Relaxed structures: Fe(110) on MoN(0001) (δ-MoN structure)

The metal film is strained to fit the substrate, and the learned potential PET-MAD placed it. DFT then relaxed the substrate's upper half and the film's two nearest planes, with the rest of the film rigid.

The substrate's slab alone (64 Mo and 64 N atoms), relaxed in r2SCAN+rVV10:
128
Lattice="0 9.9133 0 -11.4469 0 0 0 0 28.3338" pbc="T T F"
N -10.014 0.835 5.507
N -7.163 0.833 5.5
N -4.291 0.835 5.507
N -1.439 0.833 5.5
N -8.594 3.297 5.509
N -2.871 3.297 5.509
N -10.024 5.79 5.5
N -7.153 5.792 5.507
N -4.301 5.79 5.5
N -1.429 5.792 5.507
N -5.732 8.253 5.509
N -0.009 8.253 5.509
Mo -8.588 0.045 6.609
Mo -2.865 0.045 6.609
Mo -9.973 2.451 6.612
Mo -7.199 2.454 6.607
Mo -4.25 2.451 6.612
Mo -1.475 2.454 6.607
Mo -5.726 5.002 6.609
Mo -0.003 5.002 6.609
Mo -10.06 7.411 6.607
Mo -7.111 7.408 6.612
Mo -4.337 7.411 6.607
Mo -1.388 7.408 6.612
Mo -5.725 0 6.669
Mo -0.001 0 6.669
Mo -8.586 4.957 6.669
Mo -2.863 4.957 6.669
N -11.444 3.298 7.914
N -5.72 3.298 7.914
N -8.582 8.255 7.914
N -2.858 8.255 7.914
N -10.007 0.82 8.093
N -7.176 0.84 8.061
N -4.283 0.82 8.093
N -1.452 0.84 8.061
N -8.584 3.303 8.106
N -2.861 3.303 8.106
N -10.038 5.797 8.061
N -7.145 5.777 8.093
N -4.314 5.797 8.061
N -1.422 5.777 8.093
N -5.722 8.26 8.106
N 0.001 8.26 8.106
Mo -10.126 2.517 9.449
Mo -4.403 2.517 9.449
Mo -7.264 7.473 9.449
Mo -1.541 7.473 9.449
Mo -5.793 0.058 9.484
Mo -0.07 0.058 9.484
Mo -7.034 2.506 9.453
Mo -1.311 2.506 9.453
Mo -11.399 4.83 9.457
Mo -5.675 4.83 9.457
Mo -8.655 5.015 9.484
Mo -2.931 5.015 9.484
Mo -9.896 7.462 9.453
Mo -4.173 7.462 9.453
Mo -8.537 9.787 9.457
Mo -2.814 9.787 9.457
N -8.585 1.652 10.747
N -2.862 1.652 10.747
N -5.723 6.609 10.747
N 0 6.609 10.747
N -5.723 1.651 10.925
N 0 1.651 10.925
N -10.015 4.131 10.925
N -7.155 4.131 10.925
N -4.292 4.131 10.925
N -1.432 4.131 10.925
N -8.585 6.608 10.925
N -2.862 6.608 10.925
N -10.017 9.088 10.925
N -7.154 9.088 10.925
N -4.293 9.088 10.925
N -1.43 9.088 10.925
Mo -8.604 0.135 12.288
Mo -2.88 0.135 12.288
Mo -9.968 2.418 12.268
Mo -7.22 2.41 12.273
Mo -4.244 2.418 12.268
Mo -1.497 2.41 12.273
Mo -8.558 4.944 12.286
Mo -2.834 4.944 12.286
Mo -5.742 5.091 12.288
Mo -0.018 5.091 12.288
Mo -10.082 7.367 12.273
Mo -7.106 7.374 12.268
Mo -4.358 7.367 12.273
Mo -1.383 7.374 12.268
Mo -11.42 9.9 12.286
Mo -5.696 9.9 12.286
N -7.14 0.839 13.704
N -1.416 0.839 13.704
N -5.732 3.325 13.673
N -0.009 3.325 13.673
N -10.001 5.795 13.704
N -4.278 5.795 13.704
N -8.594 8.281 13.673
N -2.871 8.281 13.673
N -10.021 0.839 13.761
N -4.298 0.839 13.761
N -7.16 5.796 13.761
N -1.436 5.796 13.761
Mo -9.993 2.534 14.991
Mo -4.27 2.534 14.991
Mo -7.132 7.49 14.991
Mo -1.408 7.49 14.991
Mo -8.548 0.019 15.077
Mo -2.824 0.019 15.077
Mo -5.743 0.053 15.108
Mo -0.019 0.053 15.108
Mo -7.151 2.472 15.075
Mo -1.427 2.472 15.075
Mo -11.409 4.976 15.077
Mo -8.605 5.009 15.108
Mo -5.686 4.976 15.077
Mo -2.881 5.009 15.108
Mo -10.012 7.429 15.075
Mo -4.289 7.429 15.075
N -8.592 3.319 16.066
N -2.868 3.319 16.066
N -5.73 8.276 16.066
N -0.007 8.276 16.066
N -7.148 0.86 16.213
N -1.425 0.86 16.213
N -10.01 5.816 16.213
N -4.287 5.816 16.213

The strained film alone (72 Fe atoms), relaxed in r2SCAN+rVV10:
72
Lattice="0 9.9133 0 -11.4469 0 0 0 0 28.3338" pbc="T T F"
Fe -4.977 0.543 18.679
Fe -7.521 1.093 18.679
Fe -10.065 1.644 18.678
Fe -1.162 2.195 18.678
Fe -3.705 2.746 18.678
Fe -6.249 3.296 18.678
Fe -8.793 3.847 18.678
Fe -11.337 4.398 18.679
Fe -2.434 4.949 18.678
Fe -4.977 5.499 18.678
Fe -7.521 6.05 18.678
Fe -10.065 6.601 18.678
Fe -1.162 7.152 18.678
Fe -3.705 7.702 18.678
Fe -6.249 8.253 18.678
Fe -8.793 8.804 18.679
Fe -11.337 9.354 18.678
Fe -2.434 9.905 18.678
Fe -9.438 0.264 20.55
Fe -0.535 0.814 20.55
Fe -3.079 1.365 20.55
Fe -5.623 1.916 20.55
Fe -8.166 2.467 20.55
Fe -10.71 3.017 20.55
Fe -1.807 3.568 20.55
Fe -4.351 4.119 20.55
Fe -6.895 4.67 20.55
Fe -9.438 5.22 20.55
Fe -0.535 5.771 20.55
Fe -3.079 6.322 20.55
Fe -5.623 6.872 20.55
Fe -8.166 7.423 20.55
Fe -10.71 7.974 20.55
Fe -1.807 8.525 20.55
Fe -4.351 9.075 20.55
Fe -6.895 9.626 20.55
Fe -4.996 0.532 22.505
Fe -7.54 1.082 22.505
Fe -10.084 1.633 22.505
Fe -1.18 2.184 22.505
Fe -3.724 2.735 22.505
Fe -6.268 3.285 22.505
Fe -8.812 3.836 22.505
Fe -11.355 4.387 22.505
Fe -2.452 4.938 22.505
Fe -4.996 5.488 22.505
Fe -7.54 6.039 22.505
Fe -10.084 6.59 22.505
Fe -1.18 7.14 22.505
Fe -3.724 7.691 22.505
Fe -6.268 8.242 22.505
Fe -8.812 8.793 22.505
Fe -11.355 9.343 22.505
Fe -2.452 9.894 22.505
Fe -9.448 0.256 24.524
Fe -0.544 0.807 24.524
Fe -3.088 1.358 24.524
Fe -5.632 1.909 24.524
Fe -8.176 2.459 24.524
Fe -10.719 3.01 24.524
Fe -1.816 3.561 24.524
Fe -4.36 4.111 24.524
Fe -6.904 4.662 24.524
Fe -9.448 5.213 24.524
Fe -0.544 5.764 24.524
Fe -3.088 6.314 24.524
Fe -5.632 6.865 24.524
Fe -8.176 7.416 24.524
Fe -10.719 7.967 24.524
Fe -1.816 8.517 24.524
Fe -4.36 9.068 24.524
Fe -6.904 9.619 24.524
